Relaxed crystal structures

Ca8SnO6 (Cmmm), relaxed in r2SCAN:
{"group": "Cmmm", "cell": {"a": 4.862, "b": 22.715, "c": 4.826}, "sites": [["Sn", "2a", 0, 0, 0], ["Ca", "4i", 0.5, 0.0825, 0], ["Ca", "4j", 0, 0.0841, 0.5], ["O", "4j", 0.5, 0.0986, 0.5], ["Ca", "4i", 0, 0.2014, 0], ["Ca", "4j", 0.5, 0.1951, 0.5], ["O", "4i", 0.5, 0.1979, 0], ["O", "4j", 0, 0.1941, 0.5]]}

CaB8O6 (P-3), relaxed in r2SCAN:
{"group": "P-3", "cell": {"a": 5.516, "c": 6.347}, "sites": [["Ca", "1a", 0, 0, 0], ["B", "6g", 0.2057, 0.0559, 0.3935], ["B", "2d", "2/3", "1/3", 0.228], ["O", "6g", 0.4028, 0.1023, 0.2257]]}

RuB8O6 (P-3), relaxed in r2SCAN:
{"group": "P-3", "cell": {"a": 6.001, "c": 5.457}, "sites": [["Ru", "1a", 0, 0, 0], ["B", "6g", 0.1948, 0.0524, 0.3611], ["B", "2d", "2/3", "1/3", 0.2897], ["O", "6g", 0.4387, 0.1061, 0.2878]]}

PtB8O6 (P-3), relaxed in r2SCAN:
{"group": "P-3", "cell": {"a": 6.219, "c": 5.245}, "sites": [["Pt", "1a", 0, 0, 0], ["B", "6g", 0.1985, 0.0617, 0.355], ["B", "2d", "2/3", "1/3", 0.3102], ["O", "6g", 0.4399, 0.1231, 0.3079]]}

MgB8O6 (P-3), relaxed in r2SCAN:
{"group": "P-3", "cell": {"a": 5.279, "c": 6.187}, "sites": [["Mg", "1a", 0, 0, 0], ["B", "6g", 0.2157, 0.0601, 0.3928], ["B", "2d", "2/3", "1/3", 0.1924], ["O", "6g", 0.3826, 0.1038, 0.1944]]}

CaB8O6 (R-3m), relaxed in r2SCAN:
{"group": "R-3m", "cell": {"a": 5.41, "c": 17.676}, "sites": [["Ca", "3a", 0, 0, 0], ["B", "6c", 0, 0, 0.4392], ["B", "18h", 0.512, 0.488, 0.0936], ["O", "18h", 0.376, 0.188, 0.0882]]}

MgB8O6 (R-3m), relaxed in r2SCAN:
{"group": "R-3m", "cell": {"a": 5.331, "c": 16.548}, "sites": [["Mg", "3a", 0, 0, 0], ["B", "6c", 0, 0, 0.4385], ["B", "18h", 0.5101, 0.4899, 0.0869], ["O", "18h", 0.3692, 0.1846, 0.0786]]}

MgB8O6 (C2/m), relaxed in r2SCAN:
{"group": "C2/m", "cell": {"a": 9.17, "b": 5.332, "c": 5.666, "beta": 111.72}, "sites": [["Mg", "2a", 0, 0, 0], ["B", "4i", 0.409, 0, 0.3516], ["B", "4i", 0.5797, 0, 0.3054], ["B", "8j", 0.3072, 0.2668, 0.2787], ["O", "4i", 0.8737, 0, 0.2549], ["O", "8j", 0.1463, 0.2747, 0.2358]]}

BaB8O6 (C2/m), relaxed in r2SCAN:
{"group": "C2/m", "cell": {"a": 9.423, "b": 5.427, "c": 6.822, "beta": 107.2}, "sites": [["Ba", "2a", 0, 0, 0], ["B", "4i", 0.4198, 0, 0.3633], ["B", "4i", 0.5948, 0, 0.3369], ["B", "8j", 0.3228, 0.2707, 0.3281], ["O", "4i", 0.8892, 0, 0.3205], ["O", "8j", 0.1694, 0.2812, 0.2988]]}
